Relaxed point defects in CuBC4N4 (P-43m)

Each is one defect in a periodic cell, named by the atoms that it adds and removes. Nearby atoms may have rearranged, and its site needn't be the most stable one. Unless it was free, the lattice is the bulk crystal's, which may come from another functional.

Fe in place of one B atom (B7C32Cu8FeN32, charge -2, atomic moments summing to 2.5 μB), loosely relaxed in r2SCAN:
80
Lattice="10.7711 0 0 0 10.7711 0 0 0 10.7711" pbc="T T T"
N 6.57 6.561 0.838
N 9.601 9.596 0.831
N 0.956 0.946 1.095
N 6.522 1.093 1.097
N 9.638 4.283 1.096
N 4.454 4.433 1.128
N 1.091 6.522 1.095
N 4.282 9.639 1.098
C 7.195 7.199 1.572
C 8.967 8.973 1.57
C 1.608 1.609 1.811
C 7.172 1.775 1.769
C 8.986 3.606 1.771
C 3.784 3.777 1.833
C 1.77 7.173 1.769
C 3.602 8.988 1.771
B 8.077 8.091 2.498
B 8.078 2.691 2.684
B 2.689 8.076 2.685
Fe 2.684 2.693 2.922
C 7.199 8.969 3.446
C 8.948 7.224 3.462
C 8.988 1.779 3.6
C 7.167 3.605 3.594
C 3.603 7.165 3.597
C 1.777 8.988 3.598
C 3.77 1.594 4.004
C 1.573 3.798 3.971
N 9.643 1.104 4.274
N 6.509 4.278 4.268
N 4.277 6.508 4.269
N 9.521 6.648 4.284
N 6.617 9.547 4.261
N 1.104 9.644 4.272
N 4.464 0.894 4.639
N 0.87 4.497 4.599
Cu 0.007 0.005 5.374
Cu 5.377 5.376 5.371
Cu 10.493 5.662 5.542
Cu 5.646 10.504 5.54
N 1.1 1.105 6.51
N 4.283 4.286 6.519
N 6.492 6.493 6.484
N 9.662 9.663 6.488
N 6.744 0.835 6.594
N 9.408 4.551 6.6
N 0.841 6.736 6.601
N 4.556 9.4 6.6
C 7.164 7.166 7.145
C 8.989 8.99 7.148
C 7.295 1.66 7.188
C 1.776 1.779 7.164
C 3.607 3.61 7.171
C 8.862 3.72 7.191
C 1.672 7.279 7.194
C 3.732 8.847 7.195
B 2.693 2.69 8.076
B 8.082 2.686 8.062
B 2.704 8.061 8.067
B 8.077 8.076 8.055
C 9.058 1.842 8.941
C 3.609 1.771 8.985
C 7.114 3.522 8.956
C 1.775 3.606 8.984
C 3.542 7.089 8.956
C 8.987 7.166 8.971
C 1.861 9.033 8.951
C 7.166 8.986 8.97
N 4.287 1.094 9.633
N 9.725 1.121 9.551
N 6.451 4.239 9.576
N 1.097 4.284 9.633
N 4.261 6.425 9.573
N 9.652 6.501 9.647
N 1.142 9.701 9.562
N 6.501 9.651 9.647
Cu 5.439 5.413 10.631
Cu 10.742 10.722 10.611
Cu 10.77 5.384 10.768
Cu 5.386 10.767 10.769

Fe in place of one B atom (B7C32Cu8FeN32, atomic moments summing to 4.7 μB), loosely relaxed in r2SCAN:
80
Lattice="10.7711 0 0 0 10.7711 0 0 0 10.7711" pbc="T T T"
N 6.568 6.557 0.837
N 9.599 9.593 0.83
N 0.95 0.95 1.066
N 6.504 1.1 1.104
N 9.66 4.271 1.102
N 4.446 4.437 1.096
N 1.102 6.5 1.105
N 4.273 9.655 1.102
C 7.192 7.188 1.574
C 8.971 8.971 1.572
C 1.589 1.595 1.794
C 7.166 1.776 1.772
C 8.995 3.598 1.77
C 3.795 3.795 1.816
C 1.777 7.162 1.773
C 3.6 8.991 1.77
B 8.081 8.081 2.491
B 8.075 2.694 2.684
B 2.684 8.082 2.684
Fe 2.684 2.69 2.935
C 7.207 8.955 3.443
C 8.954 7.212 3.451
C 8.986 1.776 3.592
C 7.161 3.61 3.592
C 3.603 7.164 3.586
C 1.769 8.99 3.598
C 3.807 1.561 4.018
C 1.552 3.822 4.002
N 9.652 1.104 4.26
N 6.496 4.282 4.26
N 4.275 6.498 4.253
N 9.52 6.645 4.28
N 6.637 9.522 4.27
N 1.098 9.656 4.266
N 4.515 0.852 4.609
N 0.848 4.528 4.601
Cu 10.767 0.003 5.381
Cu 5.383 5.389 5.378
Cu 10.494 5.665 5.542
Cu 5.661 10.495 5.541
N 1.115 1.114 6.481
N 4.278 4.276 6.496
N 6.497 6.492 6.494
N 9.665 9.661 6.497
N 6.745 0.841 6.6
N 9.412 4.552 6.605
N 0.844 6.738 6.604
N 4.554 9.402 6.607
C 7.29 1.671 7.189
C 1.781 1.781 7.155
C 3.609 3.608 7.165
C 8.866 3.723 7.193
C 7.168 7.165 7.155
C 1.674 7.281 7.194
C 3.726 8.855 7.197
C 8.991 8.988 7.156
B 2.688 2.695 8.073
B 8.08 2.693 8.065
B 2.701 8.065 8.071
B 8.075 8.08 8.068
C 9.056 1.852 8.947
C 3.605 1.776 8.978
C 7.105 3.521 8.96
C 1.773 3.609 8.986
C 3.536 7.09 8.96
C 8.987 7.16 8.975
C 1.866 9.042 8.957
C 7.16 8.988 8.982
N 4.279 1.102 9.637
N 9.719 1.128 9.553
N 6.443 4.236 9.577
N 1.099 4.282 9.645
N 4.256 6.428 9.572
N 1.146 9.707 9.566
N 9.651 6.495 9.651
N 6.495 9.651 9.66
Cu 5.429 5.409 10.636
Cu 10.74 10.73 10.621
Cu 5.382 0.001 10.767
Cu 10.768 5.386 10.768
